Relaxed surfaces of TiZrPb2O8 (P2/c)

Miller indices refer to the conventional cell with roughly a = 9.8 Å, b = 5.7 Å, c = 5.3 Å, beta = 90.3°. A slab's termination, or an adsorbate's site, needn't be the most stable one. Unless it was free, the lattice is the bulk crystal's, which may come from another functional.

A (21-1) slab (64 O, 16 Pb, 8 Ti and 8 Zr atoms), relaxed in r2SCAN+rVV10:
96
Lattice="7.7812 0 0 0.8365 12.4455 0 0 0 26.4982" pbc="T T F"
O 2.352 7.7 7.458
O 5.814 1.638 7.639
O 7.94 11.646 7.693
O 3.713 5.201 7.753
O 7.104 8.546 7.775
O 3.039 2.195 7.908
O 0.581 5.468 8.288
Zr 3.968 7.073 8.419
O 4.443 9.25 8.423
Pb 6.393 10.38 8.389
O 4.882 11.967 8.401
Ti 7.284 0.839 8.483
O 0.259 2.752 8.513
Pb 2.167 3.997 8.46
Zr 0.81 7.556 8.666
Ti 4.405 1.429 8.776
Pb 3.049 10.773 8.89
Pb 6.625 4.268 8.984
O 1.263 0.177 9.289
O 5.831 6.221 9.272
O 1.436 9.522 9.496
O 4.924 3.225 9.688
O 6.157 0.685 9.897
O 2.661 6.876 9.878
O 6.629 10.227 10.502
O 2.314 3.976 10.609
O 3.616 1.49 10.718
O 7.933 7.645 10.728
O 7.353 4.55 11.019
O 3.654 10.889 10.958
Ti 4.06 3.309 11.448
O 4.842 7.949 11.442
Zr 0.689 9.589 11.449
Pb 1.99 0.4 11.466
Pb 6.377 6.438 11.48
O 0.501 1.981 11.638
O 4.536 5.143 11.736
O 1.024 11.606 11.839
Pb 3.049 6.699 11.949
Zr 5.183 9.928 11.94
Pb 6.46 0.698 11.974
Ti 0.993 3.773 12.013
O 2.251 8.66 12.423
O 5.473 2.564 12.468
O 5.715 11.918 12.639
O 1.391 5.653 12.72
O 2.716 3.153 12.885
O 7.008 9.294 12.909
O 2.29 0.236 13.589
O 6.581 6.377 13.613
O 7.906 3.878 13.778
O 4.419 10.058 13.859
O 3.825 6.966 14.03
O 7.047 0.87 14.075
Pb 6.249 2.831 14.549
Ti 0.523 5.757 14.485
Pb 2.837 8.832 14.524
Zr 4.951 12.048 14.558
O 1.329 10.37 14.66
O 4.761 4.387 14.763
O 1.016 7.549 14.86
Pb 2.92 3.092 15.018
Pb 7.307 9.13 15.033
Zr 1.664 12.387 15.049
O 4.456 1.581 15.056
Ti 5.238 6.221 15.051
O 1.945 4.98 15.48
O 6.48 11.086 15.541
O 1.365 1.885 15.771
O 5.681 8.04 15.78
O 6.983 5.554 15.889
O 3.506 11.749 15.996
O 6.636 2.655 16.62
O 3.14 8.846 16.601
O 4.374 6.305 16.81
O 0.081 0.008 17.002
O 3.466 3.309 17.226
O 8.035 9.353 17.209
Pb 2.672 5.262 17.514
Pb 7.085 11.203 17.608
Ti 4.893 8.101 17.722
Zr 0.706 1.975 17.832
Pb 7.131 5.533 18.038
O 1.258 6.779 17.985
Ti 2.013 8.691 18.016
O 4.855 0.281 18.075
Zr 5.33 2.457 18.08
O 5.252 10.008 18.097
Pb 3.741 11.596 18.109
O 0.936 4.062 18.21
O 6.259 7.335 18.591
O 2.194 0.984 18.723
O 5.584 4.329 18.745
O 2.194 10.33 18.805
O 3.484 7.892 18.86
O 6.946 1.83 19.041

A (010) slab (32 O, 8 Pb, 4 Ti and 4 Zr atoms), relaxed in r2SCAN+rVV10:
48
Lattice="5.2272 0 0 0.1164 9.8106 0 0 0 25.4226" pbc="T T F"
O 5.091 3.662 7.507
O 2.866 6.149 7.507
O 2.954 1.134 7.655
O 5.003 8.677 7.655
Pb 1.35 2.392 8.162
Pb 1.38 7.419 8.162
Zr 3.979 4.905 8.705
Ti 3.92 0 8.791
O 0.254 1.055 9.321
O 2.374 3.775 9.337
O 0.356 6.035 9.337
O 2.476 8.756 9.321
O 2.927 1.023 10.384
O 4.961 3.785 10.358
O 2.996 6.026 10.358
O 5.03 8.788 10.384
Ti 1.307 0 10.799
Zr 1.365 4.905 10.978
Pb 4.018 2.346 11.601
Pb 3.939 7.465 11.601
O 0.602 1.217 12.022
O 2.128 8.594 12.022
O 2.333 3.565 12.181
O 0.397 6.246 12.181
O 4.947 3.565 13.242
O 3.011 6.246 13.242
O 3.215 1.217 13.401
O 4.742 8.594 13.401
Pb 1.404 2.346 13.822
Pb 1.326 7.465 13.822
Zr 3.979 4.905 14.445
Ti 3.92 0 14.623
O 0.313 1.023 15.039
O 2.417 8.788 15.039
O 2.348 3.785 15.065
O 0.382 6.026 15.065
O 2.868 1.055 16.101
O 4.987 3.775 16.086
O 2.97 6.035 16.086
O 5.089 8.756 16.101
Ti 1.307 0 16.631
Zr 1.365 4.905 16.718
Pb 3.964 2.392 17.26
Pb 3.993 7.419 17.26
O 0.34 1.134 17.768
O 2.39 8.677 17.768
O 2.477 3.662 17.916
O 0.253 6.149 17.916

A (210) slab (48 O, 12 Pb, 6 Ti and 6 Zr atoms), relaxed in r2SCAN+rVV10:
72
Lattice="5.2272 0 0 0.1164 15.1374 0 0 0 27.5355" pbc="T T F"
O 4.939 9.305 8.341
O 0.314 3.386 8.889
Pb 4.104 5.951 8.887
O 2.897 0.176 8.989
O 5.252 11.814 8.983
O 3.027 4.043 9.354
O 0.113 0.497 9.458
Zr 4.08 2.186 9.537
O 4.773 8.451 9.474
Pb 4.317 13.727 9.488
Ti 4.06 10.417 9.582
O 2.879 12 9.594
O 2.265 9.754 10.119
O 0.705 5.928 10.189
Zr 1.385 3.967 10.496
Ti 1.403 11.621 10.667
Pb 1.418 7.912 10.785
O 0.825 13.336 10.832
Pb 1.617 0.193 10.874
O 2.455 2.119 10.873
O 3.24 6.8 11.022
O 4.978 10.52 11.213
O 5.015 2.758 11.275
O 3.457 14.211 11.478
O 2.153 11.522 12.391
O 2.416 4.344 12.473
O 0.338 0.263 12.624
O 0.419 7.83 12.619
Zr 3.916 6.708 12.964
Pb 3.934 2.921 13.082
O 2.95 8.669 13.141
Pb 3.949 10.567 13.133
O 4.944 4.968 13.191
Ti 4.108 14.4 13.231
O 2.959 1.078 13.403
O 4.76 12.629 13.392
O 0.584 2.508 14.144
O 2.385 14.059 14.132
Ti 1.235 0.737 14.305
O 0.399 10.17 14.345
Pb 1.395 4.57 14.402
O 2.393 6.469 14.394
Pb 1.409 12.217 14.454
Zr 1.428 8.429 14.572
O 4.924 7.307 14.916
O 5.005 14.875 14.911
O 3.19 3.616 15.144
O 2.928 10.794 15.063
O 1.886 0.926 16.057
O 0.365 4.617 16.323
O 0.328 12.379 16.26
O 2.103 8.338 16.513
O 4.519 1.801 16.703
O 2.889 13.019 16.663
Pb 3.726 14.944 16.661
Pb 3.926 7.225 16.751
Ti 3.941 3.516 16.869
Zr 3.959 11.17 17.039
O 4.639 9.209 17.347
O 3.079 5.383 17.417
O 2.465 3.137 17.941
Pb 1.026 1.41 18.047
Ti 1.284 4.721 17.953
Zr 1.264 12.951 17.999
O 0.57 6.687 18.062
O 5.231 14.64 18.077
O 2.316 11.094 18.181
O 2.446 14.961 18.546
O 0.092 3.324 18.552
Pb 1.239 9.187 18.649
O 5.03 11.751 18.646
O 0.405 5.833 19.194

A (10-1) slab (48 O, 12 Pb, 6 Ti and 6 Zr atoms), relaxed in r2SCAN+rVV10 with the first 31 atoms held:
72
Lattice="5.764 0 0 0 11.062 0 0 0 28.969" pbc="T T F"
O 5.206 10.307 12.136
O 0.527 4.698 12.197
O 3.435 4.505 12.308
Ti 0.94 0.604 12.531
Zr 4.672 6.135 12.531
O 2.174 10.255 12.457
O 2.174 2.014 12.606
O 3.435 7.765 12.754
O 5.206 1.962 12.926
O 0.527 7.571 12.865
Pb 1.796 3.86 13.677
Pb 3.968 9.617 13.703
O 0.558 0.453 14.454
O 5.237 5.906 14.515
O 2.329 5.712 14.626
O 3.59 0.401 14.775
Ti 4.824 1.811 14.849
Zr 1.092 7.342 14.849
O 3.59 3.222 14.923
O 2.329 8.972 15.072
O 0.558 3.17 15.244
O 5.237 8.779 15.183
Pb 3.968 5.068 15.995
Pb 1.796 10.824 16.021
O 5.206 1.66 16.772
O 0.527 7.113 16.833
O 3.435 6.92 16.944
O 2.174 1.608 17.093
Ti 0.94 3.019 17.167
O 2.174 4.429 17.241
Zr 4.672 8.55 17.167
O 3.135 2.105 7.574
O 5.2 7.756 7.647
O 0.678 11.016 7.732
O 2.241 8.325 7.777
O 5.733 4.738 8.081
Ti 0.662 8.986 8.055
Zr 3.981 3.805 8.314
O 2.765 5.343 8.318
O 5.15 10.709 8.276
Pb 3.67 7.185 8.921
Pb 1.897 1.353 9.053
Zr 0.895 4.962 9.849
O 2.338 3.322 9.905
O 5.154 3.307 9.938
O 0.556 9.143 9.899
O 3.586 9.077 10.144
O 3.559 0.783 10.323
Ti 4.804 10.435 10.276
O 5.032 6.248 10.441
O 2.088 6.638 10.365
O 0.576 0.739 10.584
Pb 1.811 8.404 11.431
Pb 3.921 2.647 11.454
O 5.205 4.403 17.483
O 0.463 10.086 17.465
O 3.31 10.109 17.524
Pb 4.009 0.961 18.428
Pb 1.773 6.261 18.415
O 0.566 2.889 19.027
O 5.324 8.355 19.069
Ti 4.875 4.281 19.27
Zr 1.23 9.779 19.322
O 3.714 2.771 19.634
O 3.498 5.53 19.589
O 2.317 8.055 19.55
O 2.55 0.223 19.863
O 5.68 0.436 19.927
O 0.366 5.511 19.901
Pb 1.785 2.132 20.741
Pb 4.257 7.364 20.685
O 5.731 10.381 20.846

A (100) slab (32 O, 8 Pb, 4 Ti and 4 Zr atoms), relaxed in r2SCAN+rVV10 with the first 28 atoms held:
48
Lattice="5.2272 0 0 0 5.764 0 0 0 34.4266" pbc="T T F"
O 0.298 2.329 12.085
O 2.911 3.435 12.085
O 2.902 0.527 12.308
O 0.289 5.237 12.308
Zr 1.249 1.092 13.427
Zr 3.862 4.672 13.427
O 4.822 0.527 14.547
O 2.208 5.237 14.547
O 2.199 2.329 14.77
O 4.813 3.435 14.77
Pb 3.896 1.796 15.974
Pb 1.283 3.968 15.974
O 0.473 2.174 17.116
O 3.086 3.59 17.116
O 2.826 0.558 17.311
O 0.212 5.206 17.311
Ti 1.19 0.94 18.333
Ti 3.804 4.824 18.333
O 4.782 0.558 19.355
O 2.169 5.206 19.355
O 1.908 2.174 19.549
O 4.522 3.59 19.549
Pb 3.712 1.796 20.691
Pb 1.098 3.968 20.691
O 0.181 2.329 21.895
O 2.795 3.435 21.895
O 2.786 0.527 22.118
O 0.172 5.237 22.118
O 3.095 0.468 7.554
O 0.482 5.296 7.554
Ti 1.626 0.62 8.562
Ti 4.239 5.144 8.562
O 2.087 2.19 9.636
O 4.7 3.574 9.636
O 5.017 0.607 9.669
O 2.403 5.157 9.669
Pb 3.805 1.856 10.88
Pb 1.191 3.908 10.88
Zr 1.105 1.051 23.236
Zr 3.719 4.713 23.236
O 4.677 0.561 24.376
O 2.064 5.203 24.376
O 2.156 2.241 24.54
O 4.77 3.523 24.54
Pb 3.851 1.967 25.794
Pb 1.237 3.797 25.794
O 0.314 2.188 26.923
O 2.927 3.576 26.923

A (010) slab (48 O, 12 Pb, 6 Ti and 6 Zr atoms), relaxed in r2SCAN+rVV10 with the first 32 atoms held:
72
Lattice="5.2272 0 0 0.1164 9.8106 0 0 0 31.1866" pbc="T T F"
O 0.589 1.217 12.003
O 2.141 8.594 12.003
O 2.316 3.563 12.159
O 0.414 6.248 12.159
O 4.929 3.563 13.264
O 3.028 6.248 13.264
O 3.203 1.217 13.42
O 4.755 8.594 13.42
Pb 1.399 2.359 13.797
Pb 1.331 7.452 13.797
Zr 3.979 4.905 14.501
Ti 3.92 0 14.654
O 0.329 1.022 15.035
O 2.401 8.788 15.035
O 2.325 3.785 15.066
O 0.405 6.025 15.066
O 4.938 3.785 16.12
O 3.019 6.025 16.12
O 2.942 1.022 16.151
O 5.015 8.788 16.151
Ti 1.307 0 16.533
Zr 1.365 4.905 16.685
Pb 4.013 2.359 17.39
Pb 3.944 7.452 17.39
O 0.589 1.217 17.767
O 2.141 8.594 17.767
O 2.316 3.563 17.923
O 0.414 6.248 17.923
O 4.929 3.563 19.028
O 3.028 6.248 19.028
O 3.203 1.217 19.184
O 4.755 8.594 19.184
O 5.088 3.658 7.496
O 2.869 6.152 7.496
O 2.958 1.134 7.645
O 4.999 8.676 7.645
Pb 1.35 2.387 8.144
Pb 1.38 7.423 8.144
Zr 3.979 4.905 8.694
Ti 3.92 0 8.787
O 0.259 1.05 9.307
O 2.368 3.778 9.315
O 0.362 6.032 9.315
O 2.471 8.761 9.307
O 2.929 1.026 10.379
O 4.951 3.785 10.353
O 3.006 6.025 10.353
O 5.028 8.785 10.379
Ti 1.307 0 10.784
Zr 1.365 4.905 10.946
Pb 4.011 2.35 11.608
Pb 3.946 7.46 11.608
Pb 1.397 2.35 19.578
Pb 1.333 7.46 19.578
Zr 3.979 4.905 20.241
Ti 3.92 0 20.403
O 0.315 1.026 20.808
O 2.338 3.785 20.834
O 0.392 6.025 20.834
O 2.415 8.785 20.808
O 2.872 1.05 21.879
O 4.981 3.778 21.872
O 2.976 6.032 21.872
O 5.085 8.761 21.879
Ti 1.307 0 22.399
Zr 1.365 4.905 22.492
Pb 3.963 2.387 23.043
Pb 3.994 7.423 23.043
O 0.344 1.134 23.542
O 2.386 8.676 23.542
O 2.475 3.658 23.69
O 0.255 6.152 23.69

A (21-1) slab (96 O, 24 Pb, 12 Ti and 12 Zr atoms), relaxed in r2SCAN+rVV10 with the first 48 atoms held:
144
Lattice="7.7812 0 0 0.8365 12.4455 0 0 0 32.6028" pbc="T T F"
O 2.318 0.24 13.605
O 6.591 6.382 13.659
O 7.905 3.879 13.774
O 4.444 10.046 13.862
O 7.014 0.858 14.034
O 3.813 6.94 14.058
Ti 0.576 5.749 14.51
Pb 6.269 2.801 14.566
Pb 2.881 8.818 14.608
O 1.347 10.32 14.576
Zr 4.998 12.035 14.59
O 4.778 4.367 14.717
O 1.008 7.546 14.834
Pb 2.905 3.095 14.943
O 4.439 1.592 14.975
Ti 5.21 6.164 15.041
Pb 7.299 9.112 14.984
Zr 1.625 12.323 14.96
O 1.973 4.973 15.493
O 6.553 11.055 15.517
O 1.343 1.867 15.689
O 5.662 8.034 15.776
O 6.976 5.531 15.892
O 3.469 11.672 15.946
O 6.587 2.623 16.657
O 3.08 8.764 16.711
O 4.394 6.261 16.827
O 0.932 12.428 16.914
O 3.503 3.241 17.086
O 8.083 9.322 17.11
O 4.78 0.257 17.628
Zr 0.65 1.972 17.643
Pb 2.757 5.183 17.618
Ti 4.846 8.132 17.562
Pb 7.151 11.2 17.66
O 1.266 6.75 17.769
O 5.278 9.928 17.886
Zr 5.058 2.26 18.012
O 0.928 3.975 18.027
Pb 7.175 5.477 17.995
Pb 3.787 11.494 18.037
Ti 1.698 8.546 18.093
O 6.242 7.355 18.545
O 2.205 0.992 18.569
O 5.612 4.25 18.741
O 2.151 10.417 18.828
O 3.465 7.914 18.944
O 6.902 1.609 18.998
O 2.353 7.732 7.474
O 5.811 1.646 7.621
O 7.948 11.66 7.689
O 3.717 5.226 7.754
O 7.104 8.568 7.79
O 3.033 2.214 7.896
O 0.582 5.494 8.283
Zr 3.97 7.096 8.431
Pb 6.399 10.402 8.409
O 4.879 11.983 8.396
Ti 7.285 0.86 8.464
O 0.249 2.778 8.504
Pb 2.166 4.019 8.452
O 4.443 9.27 8.454
Zr 0.81 7.578 8.681
Ti 4.4 1.443 8.759
Pb 3.041 10.795 8.895
Pb 6.624 4.305 8.978
O 1.256 0.197 9.297
O 5.834 6.25 9.288
O 1.435 9.539 9.521
O 4.924 3.243 9.671
O 6.147 0.695 9.872
O 2.659 6.887 9.883
O 6.64 10.25 10.519
O 2.309 3.989 10.596
O 3.625 1.497 10.706
O 7.947 7.656 10.75
O 7.347 4.571 11.016
O 3.638 10.905 10.965
Ti 4.079 3.327 11.425
Pb 1.998 0.425 11.483
Pb 6.387 6.459 11.518
O 4.841 7.952 11.452
Zr 0.721 9.602 11.481
O 0.488 1.989 11.627
O 4.531 5.16 11.741
Pb 6.43 0.707 11.94
Zr 5.17 9.937 11.932
O 1.02 11.63 11.87
Ti 0.978 3.778 11.994
Pb 3.04 6.716 11.954
O 5.481 2.585 12.449
O 2.275 8.663 12.459
O 1.4 5.644 12.732
O 5.71 11.914 12.651
O 2.706 3.141 12.842
O 6.998 9.271 12.886
O 3.058 5.024 19.717
O 7.35 11.155 19.761
O 0.875 8.651 19.87
O 4.345 2.381 19.952
O 7.781 5.632 20.144
O 4.575 11.71 20.154
Pb 7.016 7.579 20.649
Ti 1.297 10.517 20.609
Pb 2.79 1.143 20.663
O 1.255 2.665 20.733
Zr 4.886 4.358 20.671
O 5.525 9.136 20.862
O 1.786 12.306 20.976
Pb 7.222 1.425 21.12
Zr 1.554 4.693 21.122
Pb 3.669 7.836 21.085
O 5.215 6.343 21.15
Ti 5.977 10.968 21.178
O 6.418 3.39 21.638
O 2.709 9.724 21.587
O 5.595 0.353 21.897
O 2.109 6.639 21.853
O 7.747 10.306 22.007
O 3.416 4.046 22.084
O 3.073 1.154 22.731
O 7.397 7.408 22.719
O 5.132 11.052 22.932
O 0.839 4.757 23.082
O 0.182 1.653 23.305
O 4.222 8.046 23.315
Pb 3.432 9.99 23.625
Pb 7.015 3.5 23.708
Ti 4.819 0.406 23.843
Zr 1.464 6.717 23.921
Ti 1.934 0.99 24.139
O 5.613 5.025 24.149
O 2.025 11.517 24.099
O 5.177 2.312 24.206
Pb 3.657 3.893 24.194
Zr 6.086 7.199 24.172
Pb 7.89 10.276 24.151
O 1.692 8.801 24.319
O 7.023 12.081 24.707
O 2.952 5.727 24.813
O 6.339 9.069 24.849
O 2.108 2.636 24.914
O 3.408 0.204 24.982
O 7.703 6.563 25.129
